Relaxed structures: P21/m TaSe3(001) on I4/mcm W5Si3(101)

3 cells of TaSe3(001) on 2 of W5Si3(101), with [100] along [010]; the film is strained by +2.2% and −2.8% in the plane and +0.8% along its normal. The learned potential PET-MAD placed the film on the substrate, for up to three pairs of terminations. DFT then relaxed up to 6 Å on each side of the interface, with the rest of the substrate held and the rest of the film rigid, and the same atoms of each slab alone.

The interface (72 Se, 36 Si, 24 Ta and 60 W atoms), relaxed in r2SCAN+rVV10:
192
Lattice="-6.3779 7.169 0 -8.0583 -7.169 0 0 0 46.08" pbc="T T F"
Si -11.358 0.499 6.822
Si -4.14 0.499 6.822
Si -10.638 -3.115 7.012
Si -9.798 4.054 7.012
W -7.47 -6.614 7.132
W -6.63 0.555 7.132
W -9.298 -0.918 7.234
W -2.08 -0.918 7.234
Si -7.069 -2.124 7.403
Si -6.229 5.045 7.403
W -5.75 -4.333 7.464
W -4.91 2.836 7.464
W -9.392 1.658 7.967
W -2.174 1.658 7.967
W -12.055 -1.418 8.45
W -4.837 -1.419 8.45
Si -7.926 -4.871 8.901
Si -7.086 2.299 8.901
W -9.175 -2.702 9.218
W -8.334 4.467 9.218
Si -4.254 -3.769 9.323
W -7.416 -0.255 9.288
Si -3.414 3.4 9.323
W -6.576 6.914 9.288
W -12.006 1.165 9.471
W -4.788 1.165 9.471
Si -10.058 -0.366 9.669
Si -2.84 -0.366 9.669
W -6.613 -3.022 10.054
W -5.773 4.147 10.054
W -9.174 1.792 10.709
W -1.956 1.792 10.709
Si -12.953 -0.863 11.129
Si -5.735 -0.864 11.129
W -10.969 -2.364 11.372
W -3.751 -2.364 11.372
Si -5.115 -4.547 11.5
W -8.303 -0.962 11.49
W -1.085 -0.962 11.49
Si -4.275 2.623 11.5
W -7.445 -5.655 11.575
W -6.605 1.514 11.575
Si -8.727 -3.497 11.846
Si -7.886 3.673 11.846
W -10.972 0.211 12.25
W -3.754 0.211 12.25
W -6.481 -2.895 12.912
W -5.641 4.274 12.912
Si -8.727 0.812 13.316
Si -1.508 0.812 13.316
W -10.008 2.969 13.56
W -2.79 2.969 13.56
Si -5.958 -5.3 13.676
W -9.147 -1.716 13.676
W -1.929 -1.716 13.676
Si -5.118 1.869 13.676
W -13.695 -0.304 13.79
W -6.47 -0.303 13.783
Si -11.695 -1.828 14.022
Si -4.468 -1.831 14.023
W -8.294 -4.477 14.415
W -7.456 2.696 14.42
W -10.83 0.334 15.104
W -3.61 0.33 15.118
Si -7.445 -2.334 15.507
Si -6.602 4.83 15.527
W -5.422 -3.834 15.698
W -4.568 3.323 15.732
Si -6.81 -6.012 15.865
W -10.001 -2.486 15.911
W -8.261 0.052 15.927
Si -5.938 1.163 15.881
W -1.046 0.034 15.967
W -9.156 4.69 15.954
Si -9.607 2.165 16.317
Si -2.388 2.175 16.276
W -12.639 -1.265 16.548
W -5.411 -1.273 16.496
W -8.208 -4.328 17.249
W -7.348 2.814 17.244
Si -10.365 -0.725 17.694
Si -3.175 -0.738 17.822
W -11.658 1.439 17.863
W -4.427 1.47 18.008
W -8.064 -1.651 18.083
Si -6.761 0.482 18.069
W -7.179 5.556 18.135
Si -7.623 -6.625 18.165
Si -6.154 -3.344 18.241
W -10.87 -3.21 18.219
W -3.669 -3.247 18.225
Si -5.31 3.865 18.207
W -1.871 1.249 18.699
W -9.089 1.207 18.787
W -5.293 -1.235 19.214
W -12.488 -1.14 19.236
Se -11.249 0.885 20.328
Se -8.165 -0.661 20.469
Se -5.454 1.751 20.455
Se -9.222 3.236 20.647
Se -11.055 -2.803 20.702
Se -8.725 -5.437 20.933
Se -6.53 5.587 20.892
Se -6.124 -3.072 21.029
Se -3.36 -0.702 20.986
Ta -8.682 -2.9 21.748
Ta -3.203 1.858 21.681
Ta -5.856 -0.508 21.883
Ta -11.103 2.572 22.737
Ta -8.431 4.908 22.792
Ta -13.953 0.114 22.949
Se -11.474 0.091 23.294
Se -10.584 -3.46 23.428
Se -7.941 -1.037 23.399
Se -5.193 1.447 23.373
Se -8.638 2.385 23.452
Se -7.31 -4.47 23.604
Se -2.009 0.302 23.647
Se -5.927 4.754 23.611
Se -4.578 -2.093 23.658
Se -13.917 0.228 25.718
Se -11.231 2.617 25.718
Se -8.545 5.007 25.718
Se -9.991 -4.18 25.787
Se -7.305 -1.791 25.787
Se -4.619 0.599 25.787
Se -10.688 -0.68 26.131
Se -8.002 1.71 26.131
Se -5.316 4.1 26.131
Ta -7.417 -4.364 26.405
Ta -4.731 -1.975 26.405
Ta -2.045 0.415 26.405
Ta -12.671 -1.155 27.821
Ta -9.985 1.234 27.821
Ta -7.299 3.624 27.821
Se -9.296 -4.914 28.131
Se -6.609 -2.525 28.131
Se -3.923 -0.135 28.131
Se -12.575 1.436 28.407
Se -9.889 3.825 28.407
Se -7.203 6.215 28.407
Se -10.256 -1.166 28.93
Se -7.57 1.223 28.93
Se -4.884 3.613 28.93
Se -12.919 -0.877 30.62
Se -10.233 1.513 30.62
Se -7.547 3.903 30.62
Se -10.603 -3.486 31.141
Se -7.917 -1.096 31.141
Se -5.231 1.294 31.141
Se -7.504 -4.304 31.416
Se -4.818 -1.914 31.416
Se -2.132 0.475 31.416
Ta -10.502 -0.891 31.727
Ta -7.816 1.499 31.727
Ta -5.13 3.888 31.727
Ta -9.379 -4.858 33.142
Ta -6.693 -2.468 33.142
Ta -4.007 -0.079 33.142
Se -12.487 -1.374 33.421
Se -9.801 1.015 33.421
Se -7.115 3.405 33.421
Se -6.804 -5.041 33.762
Se -4.118 -2.651 33.762
Se -9.265 -2.284 33.83
Se -1.432 -0.261 33.762
Se -6.579 0.106 33.83
Se -3.893 2.495 33.83
Se -9.465 -4.761 35.882
Se -6.779 -2.371 35.882
Se -4.093 0.019 35.882
Se -11.92 -2 36.006
Se -9.234 0.39 36.006
Se -6.548 2.779 36.006
Se -12.594 1.47 36.226
Se -9.907 3.86 36.226
Se -7.221 6.249 36.226
Ta -9.339 -2.196 36.582
Ta -6.653 0.193 36.582
Ta -3.967 2.583 36.582
Ta -8.203 -6.165 37.891
Ta -5.516 -3.775 37.891
Ta -2.83 -1.385 37.891
Se -11.277 -2.727 38.296
Se -8.591 -0.337 38.296
Se -5.904 2.053 38.296
Se -8.098 -3.585 38.577
Se -5.412 -1.196 38.577
Se -2.726 1.194 38.577
Se -12.422 1.277 39.281
Se -9.736 3.666 39.281
Se -7.05 6.056 39.281

The strained slab of P21/m TaSe3(001) alone (72 Se and 24 Ta atoms), relaxed in r2SCAN+rVV10:
96
Lattice="-6.3779 7.169 0 -8.0583 -7.169 0 0 0 33.6" pbc="T T F"
Se -10.605 -3.443 7.234
Se -7.918 -1.053 7.234
Se -5.233 1.336 7.234
Se -8.57 -5.728 7.989
Se -5.884 -3.338 7.989
Se -3.198 -0.948 7.989
Se -11.819 0.63 8.256
Se -9.133 3.02 8.256
Se -6.447 5.41 8.256
Ta -8.46 -3.145 8.65
Ta -5.774 -0.756 8.65
Ta -3.087 1.634 8.65
Ta -13.697 0.042 9.985
Ta -11.011 2.431 9.985
Ta -8.325 4.821 9.985
Se -10.444 -3.625 10.319
Se -7.758 -1.235 10.319
Se -5.072 1.155 10.319
Se -11.127 -0.14 10.615
Se -8.441 2.25 10.615
Se -5.755 4.639 10.615
Se -7.206 -4.554 10.691
Se -4.519 -2.164 10.691
Se -1.833 0.226 10.691
Se -13.814 0.169 12.746
Se -11.128 2.558 12.746
Se -8.441 4.948 12.746
Se -9.887 -4.239 12.816
Se -7.201 -1.85 12.816
Se -4.515 0.54 12.816
Se -10.585 -0.739 13.159
Se -7.898 1.651 13.159
Se -5.212 4.041 13.159
Ta -7.313 -4.424 13.433
Ta -4.627 -2.034 13.433
Ta -1.941 0.356 13.433
Ta -12.568 -1.215 14.85
Ta -9.882 1.175 14.85
Ta -7.196 3.565 14.85
Se -9.192 -4.973 15.16
Se -6.506 -2.584 15.16
Se -3.82 -0.194 15.16
Se -12.472 1.377 15.435
Se -9.786 3.766 15.435
Se -7.099 6.156 15.435
Se -10.153 -1.226 15.958
Se -7.467 1.164 15.958
Se -4.781 3.554 15.958
Se -12.815 -0.936 17.649
Se -10.129 1.454 17.649
Se -7.443 3.844 17.649
Se -10.5 -3.545 18.17
Se -7.813 -1.155 18.17
Se -5.127 1.234 18.17
Se -7.401 -4.363 18.445
Se -4.715 -1.974 18.445
Se -2.028 0.416 18.445
Ta -10.399 -0.95 18.756
Ta -7.713 1.44 18.756
Ta -5.026 3.829 18.756
Ta -9.276 -4.917 20.171
Ta -6.59 -2.527 20.171
Ta -3.904 -0.138 20.171
Se -12.384 -1.433 20.449
Se -9.698 0.956 20.449
Se -7.012 3.346 20.449
Se -6.7 -5.1 20.791
Se -4.014 -2.71 20.791
Se -1.328 -0.32 20.791
Se -9.161 -2.343 20.858
Se -6.475 0.047 20.858
Se -3.789 2.436 20.858
Se -9.362 -4.82 22.911
Se -6.676 -2.43 22.911
Se -3.989 -0.04 22.911
Se -11.817 -2.059 23.034
Se -9.131 0.331 23.034
Se -6.445 2.72 23.034
Se -12.49 1.411 23.255
Se -9.804 3.801 23.255
Se -7.118 6.19 23.255
Ta -9.235 -2.256 23.61
Ta -6.549 0.134 23.61
Ta -3.863 2.524 23.61
Ta -8.099 -6.224 24.919
Ta -5.413 -3.834 24.919
Ta -2.727 -1.444 24.919
Se -11.173 -2.786 25.325
Se -8.487 -0.396 25.325
Se -5.801 1.994 25.325
Se -7.995 -3.644 25.605
Se -5.309 -1.255 25.605
Se -2.623 1.135 25.605
Se -12.319 1.218 26.309
Se -9.632 3.607 26.309
Se -6.946 5.997 26.309

The interface (72 Se, 36 Si, 24 Ta and 60 W atoms), relaxed in r2SCAN+rVV10:
192
Lattice="-6.3779 7.169 0 -8.0583 -7.169 0 0 0 46.08" pbc="T T F"
W -8.419 -3.939 6.872
W -7.579 3.23 6.872
Si -10.803 -3.058 7.043
Si -3.584 -3.058 7.043
Si -11.409 0.553 7.066
Si -4.191 0.553 7.066
W -7.561 -6.396 7.211
W -6.721 0.773 7.211
Si -6.967 -1.905 7.391
W -9.327 -0.98 7.37
W -2.109 -0.98 7.37
Si -6.127 5.264 7.391
W -5.828 -4.195 7.642
W -4.988 2.974 7.642
W -9.378 1.725 8.062
W -2.16 1.725 8.062
W -12.032 -1.409 8.644
W -4.814 -1.409 8.644
Si -7.929 -4.873 9.243
Si -7.089 2.296 9.243
W -9.177 -2.708 9.33
W -8.337 4.461 9.33
W -7.461 -0.238 9.395
W -6.621 6.931 9.395
Si -4.261 -3.777 9.503
Si -3.42 3.392 9.503
W -12.031 1.169 9.639
W -4.813 1.169 9.639
Si -10.048 -0.352 9.844
Si -2.829 -0.352 9.844
W -6.604 -2.997 10.255
W -5.763 4.172 10.255
W -9.168 1.801 10.882
W -1.95 1.801 10.882
Si -12.948 -0.838 11.255
Si -5.73 -0.838 11.255
W -10.963 -2.355 11.535
W -3.745 -2.355 11.535
W -8.291 -0.969 11.637
W -7.451 6.2 11.637
Si -5.113 -4.542 11.67
Si -4.273 2.627 11.67
W -7.445 -5.653 11.766
W -6.605 1.516 11.766
Si -8.727 -3.497 12.01
Si -7.886 3.673 12.01
W -10.972 0.211 12.414
W -3.754 0.211 12.414
W -6.481 -2.895 13.076
W -5.641 4.274 13.076
Si -8.727 0.812 13.48
Si -1.508 0.812 13.48
W -9.995 2.986 13.728
W -2.766 2.986 13.715
Si -5.958 -5.298 13.83
Si -5.109 1.868 13.828
W -9.145 -1.724 13.895
W -6.473 -0.318 13.928
W -8.304 5.45 13.874
W -13.689 -0.327 13.956
Si -11.697 -1.833 14.238
Si -4.494 -1.839 14.237
W -8.273 -4.467 14.596
W -7.442 2.697 14.584
W -10.814 0.363 15.244
W -3.622 0.312 15.255
Si -6.582 4.834 15.705
Si -7.457 -2.312 15.781
W -5.445 -3.828 15.859
W -4.56 3.317 15.858
Si -6.809 -6.024 16.025
Si -5.968 1.131 15.981
W -2.804 -2.467 16.122
W -8.287 0.073 16.149
W -1.058 0.062 16.115
W -10.021 -2.486 16.157
Si -2.352 2.163 16.342
Si -9.595 2.217 16.443
W -12.616 -1.195 16.763
W -5.425 -1.226 16.821
W -8.164 -4.389 17.41
W -7.277 2.79 17.434
Si -10.388 -0.56 17.741
Si -3.188 -0.624 17.898
W -11.681 1.622 18.006
W -4.518 1.553 17.977
W -7.233 5.488 18.161
Si -6.703 0.399 18.252
Si -5.16 4.036 18.288
W -10.73 -3.541 18.422
W -3.762 -3.194 18.375
Si -6.22 -3.149 18.416
W -8.242 -1.718 18.414
Si -13.874 0.414 18.354
W -9.059 1.252 18.839
W -1.751 1.224 18.914
Se -8.129 3.484 19.807
Se -10.083 -2.204 20.428
Se -7.568 -0.074 20.53
Se -4.808 2.227 20.51
Se -7.972 -5.02 20.85
Se -4.986 -2.499 20.827
Se -11.032 1.372 20.832
Se -2.481 -0.186 21.015
Se -5.699 5.955 21.126
Ta -7.686 -2.45 21.532
Ta -2.394 2.409 21.646
Ta -5.064 -0.013 21.72
Ta -12.994 0.728 22.837
Ta -10.439 3.106 22.857
Se -7.926 3.193 23.037
Ta -7.503 5.71 22.978
Se -9.684 -2.859 23.236
Se -7.029 -0.524 23.287
Se -4.354 1.916 23.331
Se -10.427 0.587 23.548
Se -6.52 -3.87 23.561
Se -3.766 -1.47 23.612
Se -4.992 5.349 23.62
Se -1.074 1.03 23.655
Se -9.136 -3.518 25.747
Se -6.449 -1.129 25.747
Se -13.062 0.89 25.678
Se -3.763 1.261 25.747
Se -10.376 3.28 25.678
Se -7.689 5.669 25.678
Se -9.832 -0.017 26.091
Se -7.146 2.372 26.091
Se -4.46 4.762 26.091
Ta -6.561 -3.702 26.365
Ta -3.875 -1.313 26.365
Ta -1.189 1.077 26.365
Ta -11.816 -0.493 27.781
Ta -9.13 1.896 27.781
Ta -6.444 4.286 27.781
Se -8.44 -4.252 28.092
Se -5.754 -1.863 28.092
Se -3.068 0.527 28.092
Se -11.72 2.098 28.367
Se -9.033 4.487 28.367
Se -6.347 6.877 28.367
Se -9.401 -0.504 28.89
Se -6.715 1.885 28.89
Se -4.029 4.275 28.89
Se -12.063 -0.215 30.58
Se -9.377 2.175 30.58
Se -6.691 4.565 30.58
Se -9.748 -2.824 31.102
Se -7.061 -0.434 31.102
Se -4.375 1.956 31.102
Se -6.649 -3.642 31.376
Se -3.962 -1.252 31.376
Se -1.276 1.137 31.376
Ta -9.647 -0.229 31.687
Ta -6.96 2.161 31.687
Ta -4.274 4.55 31.687
Ta -8.524 -4.196 33.102
Ta -5.838 -1.806 33.102
Ta -3.151 0.583 33.102
Se -11.632 -0.712 33.381
Se -8.946 1.678 33.381
Se -6.26 4.067 33.381
Se -5.949 -4.378 33.722
Se -3.262 -1.989 33.722
Se -0.576 0.401 33.722
Se -8.409 -1.622 33.79
Se -5.723 0.768 33.79
Se -3.037 3.157 33.79
Se -8.61 -4.099 35.842
Se -5.923 -1.709 35.842
Se -3.237 0.681 35.842
Se -11.065 -1.338 35.966
Se -8.379 1.052 35.966
Se -5.692 3.442 35.966
Se -11.738 2.132 36.186
Se -9.052 4.522 36.186
Se -6.366 6.912 36.186
Ta -8.483 -1.534 36.542
Ta -5.797 0.855 36.542
Ta -3.111 3.245 36.542
Ta -7.347 -5.503 37.851
Ta -4.661 -3.113 37.851
Ta -1.975 -0.723 37.851
Se -10.421 -2.065 38.256
Se -7.735 0.325 38.256
Se -5.049 2.715 38.256
Se -7.243 -2.923 38.537
Se -4.556 -0.533 38.537
Se -1.87 1.856 38.537
Se -11.566 1.939 39.241
Se -8.88 4.329 39.241
Se -6.194 6.718 39.241

The interface (72 Se, 36 Si, 24 Ta and 60 W atoms), relaxed in r2SCAN+rVV10:
192
Lattice="-6.3779 7.169 0 -8.0583 -7.169 0 0 0 46.08" pbc="T T F"
W -12.196 -1.437 6.764
W -4.978 -1.437 6.764
Si -11.297 0.839 7.238
Si -4.079 0.839 7.238
W -8.341 -4.058 7.282
W -7.501 3.111 7.282
Si -10.695 -3.228 7.535
Si -9.855 3.942 7.535
W -7.406 -6.56 7.677
W -6.566 0.61 7.677
W -9.525 -0.954 7.793
W -2.307 -0.954 7.793
Si -7.187 -1.914 7.957
Si -6.347 5.255 7.957
W -5.855 -4.089 8.064
W -5.015 3.08 8.064
W -9.319 1.664 8.581
W -2.1 1.664 8.581
W -12.075 -1.409 9.228
W -4.857 -1.409 9.228
Si -7.906 -4.857 9.665
Si -7.065 2.312 9.665
W -9.2 -2.684 9.803
W -8.36 4.485 9.803
W -7.449 -0.222 9.905
W -6.609 6.947 9.905
Si -10.651 3.366 9.972
Si -3.433 3.366 9.972
W -12.04 1.173 10.115
W -4.822 1.173 10.115
Si -10.044 -0.34 10.329
Si -2.826 -0.34 10.329
W -6.613 -3.002 10.748
W -5.773 4.167 10.748
W -9.17 1.805 11.392
W -1.952 1.805 11.392
Si -12.975 -0.846 11.802
Si -5.757 -0.846 11.802
W -10.972 -2.369 12.026
W -3.754 -2.369 12.026
Si -5.118 -4.553 12.142
W -8.307 -0.968 12.142
W -1.088 -0.968 12.142
Si -4.277 2.616 12.142
W -7.445 -5.653 12.257
W -6.605 1.516 12.257
Si -8.727 -3.497 12.502
Si -7.886 3.673 12.502
W -10.972 0.211 12.906
W -3.754 0.211 12.906
W -6.481 -2.895 13.568
W -5.641 4.274 13.568
Si -8.715 0.821 13.957
Si -1.516 0.808 13.992
W -9.984 2.984 14.242
W -2.771 2.983 14.22
Si -12.327 1.867 14.314
Si -5.111 1.861 14.317
W -9.176 -1.716 14.354
W -13.701 -0.311 14.431
W -8.297 5.452 14.393
W -6.475 -0.331 14.453
Si -11.735 -1.827 14.729
Si -4.471 -1.81 14.719
W -8.279 -4.46 15.061
W -7.432 2.7 15.082
W -10.811 0.346 15.759
W -3.577 0.384 15.786
Si -7.451 -2.316 16.181
W -5.422 -3.789 16.303
W -4.567 3.297 16.331
Si -6.617 4.814 16.298
Si -6.81 -6.029 16.482
Si -5.988 1.145 16.513
W -10.037 -2.528 16.572
W -2.801 -2.45 16.647
W -8.318 0.082 16.602
W -1.036 0.056 16.646
Si -9.612 2.222 16.975
W -12.629 -1.232 17.231
W -5.417 -1.215 17.217
Si -2.407 2.092 17.249
W -8.091 -4.351 17.847
W -7.348 2.813 17.904
Si -10.4 -0.638 18.33
Si -3.181 -0.525 18.312
W -11.707 1.547 18.415
W -4.625 1.558 18.526
W -8.16 -1.71 18.679
Si -6.848 0.404 18.718
Si -7.575 -6.739 18.771
W -10.893 -3.244 18.824
Si -6.125 -3.149 18.756
Si -5.333 4.017 18.762
W -10.043 3.89 18.952
W -7.35 5.593 18.971
Se -8.553 2.503 20.491
Se -11.41 0.227 20.683
Se -1.843 0.099 20.917
Se -5.878 4.766 21.003
Se -4.501 -2.131 21.108
Se -7.378 -4.484 21.165
Se -7.868 -1.26 21.245
Se -4.995 1.211 21.208
Se -10.461 -3.676 21.288
Ta -13.841 0.097 21.81
Ta -11.15 2.521 21.752
Ta -8.363 4.855 21.82
Ta -5.946 -0.561 23.003
Ta -8.622 -3.019 23.099
Ta -3.338 1.824 23.122
Se -9.207 2.954 23.413
Se -11.904 0.658 23.476
Se -6.525 5.445 23.572
Se -3.395 -0.773 23.75
Se -8.803 -5.591 23.757
Se -6.056 -3.149 23.759
Se -11.209 -2.798 23.787
Se -8.517 -0.434 23.785
Se -5.867 1.97 23.803
Se -8.534 -3.119 25.851
Se -5.848 -0.729 25.851
Se -12.455 1.294 25.921
Se -3.162 1.66 25.851
Se -9.769 3.683 25.921
Se -7.083 6.073 25.921
Se -11.745 -2.196 26.264
Se -9.059 0.194 26.264
Se -6.373 2.584 26.264
Ta -8.647 -5.687 26.539
Ta -5.96 -3.297 26.539
Ta -3.274 -0.908 26.539
Ta -9.763 -1.72 27.955
Ta -7.077 0.669 27.955
Ta -4.391 3.059 27.955
Se -6.725 -5.099 28.265
Se -4.039 -2.709 28.265
Se -1.353 -0.32 28.265
Se -9.864 -4.316 28.54
Se -7.178 -1.927 28.54
Se -4.492 0.463 28.54
Se -12.179 -1.711 29.063
Se -9.493 0.679 29.063
Se -6.806 3.069 29.063
Se -9.515 -1.999 30.754
Se -6.829 0.391 30.754
Se -4.143 2.78 30.754
Se -11.837 0.605 31.275
Se -9.15 2.995 31.275
Se -6.464 5.384 31.275
Se -8.597 -5.781 31.55
Se -5.911 -3.391 31.55
Se -3.225 -1.001 31.55
Ta -11.934 -1.987 31.861
Ta -9.248 0.403 31.861
Ta -6.562 2.793 31.861
Ta -6.679 -5.189 33.276
Ta -3.993 -2.799 33.276
Ta -1.307 -0.409 33.276
Se -9.959 -1.513 33.554
Se -7.273 0.877 33.554
Se -4.586 3.267 33.554
Se -9.247 -5 33.896
Se -6.561 -2.61 33.896
Se -3.875 -0.22 33.896
Se -13.173 -0.595 33.963
Se -10.487 1.794 33.963
Se -7.801 4.184 33.963
Se -6.592 -5.285 36.016
Se -3.906 -2.896 36.016
Se -1.22 -0.506 36.016
Se -10.514 -0.876 36.139
Se -7.828 1.513 36.139
Se -5.142 3.903 36.139
Se -9.832 -4.339 36.36
Se -7.146 -1.949 36.36
Se -4.46 0.441 36.36
Ta -13.095 -0.679 36.715
Ta -10.409 1.71 36.715
Ta -7.723 4.1 36.715
Ta -7.84 -3.868 38.024
Ta -5.154 -1.478 38.024
Ta -2.468 0.911 38.024
Se -11.161 -0.152 38.43
Se -8.475 2.237 38.43
Se -5.789 4.627 38.43
Se -7.952 -6.454 38.71
Se -5.266 -4.065 38.71
Se -2.58 -1.675 38.71
Se -10.004 -4.146 39.415
Se -7.318 -1.756 39.415
Se -4.632 0.634 39.415
